Relaxed structures from a DFT study of the aqueous cleavage of the Ge-O bond of GeH2(SiH3)-OH (a cluster model of SiGe) by HF2⁻; 3 further explicit waters

They can include metastable forms and fragments. Learned potentials proposed many of the starting structures.

The reactants' complex (2 F, 1 Ge, 13 H, 4 O and 1 Si atoms, charge -1, singlet), relaxed in B3LYP-D4 in a continuum of water:
21
pbc="F F F"
Si 1.458 0.213 2.247
Ge -0.599 1.42 2.019
O -1.368 1.069 0.398
F 0.194 -2.523 -0.437
F -1.846 -1.5 -0.209
O 1.878 -0.791 -1.649
O 0.071 1.327 -1.935
O -2 -0.448 -2.761
H 1.201 -1.248 2.253
H 2.376 0.543 1.127
H 2.104 0.595 3.531
H -1.631 1.051 3.107
H -0.403 2.946 1.972
H -0.774 -2.047 -0.317
H -1.566 0.111 0.265
H 0.757 0.626 -1.844
H 2.569 -0.56 -1.01
H -0.391 1.325 -1.063
H -1.292 0.22 -2.629
H 1.308 -1.444 -1.181
H -2.046 -0.887 -1.885

The products' complex (2 F, 1 Ge, 13 H, 4 O and 1 Si atoms, charge -1, singlet), relaxed in B3LYP-D4 in a continuum of water:
21
pbc="F F F"
Si -1.208 -0.284 1.124
Ge -0.854 0.767 -0.992
O -1.769 -3.174 -1.411
F -1.429 2.526 -0.342
F -0.167 -1.081 -1.717
O 0.751 3.257 1.154
O 2.267 0.874 1.25
O 2.272 -1.11 -0.683
H -1.141 0.707 2.228
H -0.213 -1.355 1.374
H -2.564 -0.897 1.134
H -1.956 0.718 -2.06
H 0.504 1.328 -1.43
H 1.246 2.409 1.148
H -1.18 -2.391 -1.536
H -0.062 3.069 0.638
H -2.629 -2.796 -1.174
H 2.095 0.419 2.088
H 2.242 0.161 0.565
H 1.371 -1.174 -1.089
H 2.424 -1.973 -0.269

An intermediate (2 F, 1 Ge, 13 H, 4 O and 1 Si atoms, charge -1, singlet), relaxed in B3LYP-D4 in a continuum of water:
21
pbc="F F F"
Si 1.143 1.581 0.28
Ge 1.817 0.047 -1.423
O 0.421 -1.54 -0.338
F -2.071 -0.94 -0.586
F 2.954 1.205 -2.391
O -1.964 1.01 -2.306
O -2.189 -0.49 1.951
O 0.3 -1.529 2.447
H 1.599 2.953 -0.062
H -0.33 1.583 0.438
H 1.762 1.183 1.571
H 2.888 -1.005 -1.106
H 0.881 -0.282 -2.593
H -0.549 -1.323 -0.472
H 0.522 -1.586 0.641
H -2.004 0.266 -1.644
H -1.058 0.976 -2.649
H -2.209 0.47 2.078
H -2.187 -0.623 0.957
H -0.594 -1.108 2.368
H 0.865 -0.847 2.84

An intermediate (2 F, 1 Ge, 13 H, 4 O and 1 Si atoms, charge -1, singlet), relaxed in B3LYP-D4 in a continuum of water:
21
pbc="F F F"
Si -0.51 -0.401 1.922
Ge -0.227 -1.359 -0.245
O -1.902 -0.418 -1.046
F -2.246 -0.773 -3.36
F 1.508 -2.165 0.445
O -1.022 2.136 -0.677
O 1.795 2.176 -0.451
O 3.18 -0.124 0.452
H -1.825 0.278 2.061
H 0.565 0.586 2.193
H -0.425 -1.475 2.946
H 0.574 -0.68 -1.361
H -0.779 -2.762 -0.541
H -2.721 -0.631 -0.572
H -2.099 -0.62 -2.304
H -1.432 1.245 -0.817
H -1.466 2.497 0.104
H 0.822 2.052 -0.479
H 2.176 1.332 -0.124
H 2.595 -0.924 0.482
H 3.439 0.029 1.373
